Relaxed point defects in Ca15Ge8SiO32 (P1)

Each is one defect in a periodic cell, named by the atoms that it adds and removes. Nearby atoms may have rearranged, and its site needn't be the most stable one. Unless it was free, the lattice is the bulk crystal's, which may come from another functional.

One Ge vacancy (Ca30Ge15O64Si2), relaxed in r2SCANh:
111
Lattice="10.4812 0.0004 0.0003 -0.0135 11.3898 -0.0005 -0.0442 -0.0429 13.4412" pbc="T T T"
Ca 7.811 5.633 0.026
Ca 2.618 5.669 0.02
O 1.112 1.522 0.118
O 6.881 1.981 0.257
O 1.083 7.444 0.339
O 6.362 7.5 0.333
O 9.301 0.768 1.358
O 1.138 10.763 1.406
Ge 7.466 0.916 1.481
Ge 2.072 0.972 1.574
Ca 5.207 3.024 1.597
O 3.757 1.052 1.701
Ca 10.278 3.124 1.67
O 1.069 5.051 1.697
O 6.284 5.106 1.7
Ge 0.318 6.665 1.721
O 3.827 6.726 1.704
Ge 5.566 6.729 1.711
O 9.061 6.662 1.71
Ca 2.58 8.798 1.654
Ca 7.867 8.805 1.723
O 6.801 10.717 1.653
O 1.274 1.721 2.944
O 6.828 1.699 2.955
O 1.078 7.445 3.105
O 6.331 7.488 3.108
Ca 5.171 11.259 3.157
Ca 10.31 11.262 3.329
Ca 2.596 5.61 3.37
Ca 7.791 5.622 3.395
O 3.645 9.479 3.621
O 4.084 3.746 3.655
O 9.287 3.758 3.664
O 8.92 9.414 3.722
O 8.915 0.44 5.041
O 3.717 0.468 5.008
Ca 2.54 2.421 4.981
Ca 7.744 2.412 5.019
O 1.324 4.547 5.044
O 1.18 10.312 4.995
Ge 2.928 10.266 5.028
O 6.4 10.269 5.041
Ge 4.829 4.517 5.056
Ge 10.064 4.522 5.058
O 6.57 4.551 5.078
O 4.094 6.138 5.057
O 9.328 6.14 5.067
Ca -0.016 8.141 5.077
Ca 5.205 8.158 5.069
Ge 8.134 10.22 5.088
O 4.055 3.757 6.446
O 9.293 3.757 6.445
O 3.668 9.488 6.428
O 8.912 9.498 6.498
Ca 2.574 5.64 6.738
Ca 10.424 11.346 6.736
Ca 7.812 5.653 6.76
Ca 5.18 11.327 6.763
O 1.476 1.8 6.994
O 1.09 7.525 7.045
O 6.713 1.774 7.066
O 6.334 7.537 7.056
Ge 2.256 1.062 8.396
Ca 5.186 3.127 8.427
Ca 10.403 3.14 8.413
O 1.055 5.143 8.426
O 6.292 5.158 8.446
O 3.815 6.743 8.423
Ge 0.32 6.76 8.432
Ge 5.556 6.779 8.445
O 1.474 10.843 8.411
O 3.988 1.012 8.479
Ge 7.447 1.004 8.474
O 9.196 0.961 8.497
O 9.06 6.746 8.453
Ca 2.637 8.873 8.487
Ca 7.851 8.876 8.528
O 6.65 10.807 8.52
O 1.462 1.858 9.762
O 1.098 7.525 9.823
O 6.29 7.561 9.848
O 6.724 1.811 9.866
Ca 0.1 -0.008 10.138
Ca 2.596 5.66 10.099
Ca 7.79 5.69 10.13
Ca 5.237 0.025 10.421
O 4.059 3.795 10.383
O 9.309 3.842 10.376
O 3.468 9.622 10.587
O 9.102 9.589 10.591
Ca 2.541 2.443 11.736
Ca 7.835 2.478 11.784
O 1.333 4.603 11.773
Ge 4.823 4.557 11.781
O 6.562 4.559 11.774
Ge 10.077 4.611 11.765
O 4.108 6.184 11.796
O 9.326 6.224 11.798
Ca 0.117 8.158 11.816
O 6.822 10.277 11.808
O 3.497 0.452 11.872
Ca 5.17 8.296 11.921
Si 8.402 10.306 11.874
O 9.222 0.433 12.02
Si 2.887 10.345 11.961
O 1.17 10.467 12.069
O 9.312 3.824 13.143
O 3.43 9.399 13.147
O 4.018 3.778 13.151
O 9.241 9.748 13.251
Ge 10.413 11.296 13.435
